Relaxed structures: Ga3NSe3

Hydrostatic pressure was applied to Ga3NSe3. The atoms and the lattice relaxed at each pressure.

Ga3NSe3 (P-62m), unstable to distortion according to a learned potential, relaxed in PBE+D3(BJ) (VASP):
{"group": "P-62m", "cell": {"a": 7.806, "c": 3.71}, "sites": [["Ga", "3g", 0, 0.7632, 0.5], ["N", "1b", 0, 0, 0.5], ["Se", "3f", 0, 0.5808, 0]]}

Ga3NSe3 (P-62m), at 1.5 GPa, relaxed in PBE+D3(BJ) (VASP):
{"group": "P-62m", "cell": {"a": 7.441, "c": 3.664}, "sites": [["Ga", "3g", 0, 0.7521, 0.5], ["N", "1b", 0, 0, 0.5], ["Se", "3f", 0, 0.5594, 0]]}

Ga3NSe3 (P-62m), at 3 GPa, relaxed in PBE+D3(BJ) (VASP):
{"group": "P-62m", "cell": {"a": 7.234, "c": 3.624}, "sites": [["Ga", "3g", 0, 0.7455, 0.5], ["N", "1b", 0, 0, 0.5], ["Se", "3f", 0, 0.5456, 0]]}

Ga3NSe3 (P-62m), at 4.5 GPa, relaxed in PBE+D3(BJ) (VASP):
{"group": "P-62m", "cell": {"a": 7.079, "c": 3.587}, "sites": [["Ga", "3g", 0, 0.7401, 0.5], ["N", "1b", 0, 0, 0.5], ["Se", "3f", 0, 0.534, 0]]}
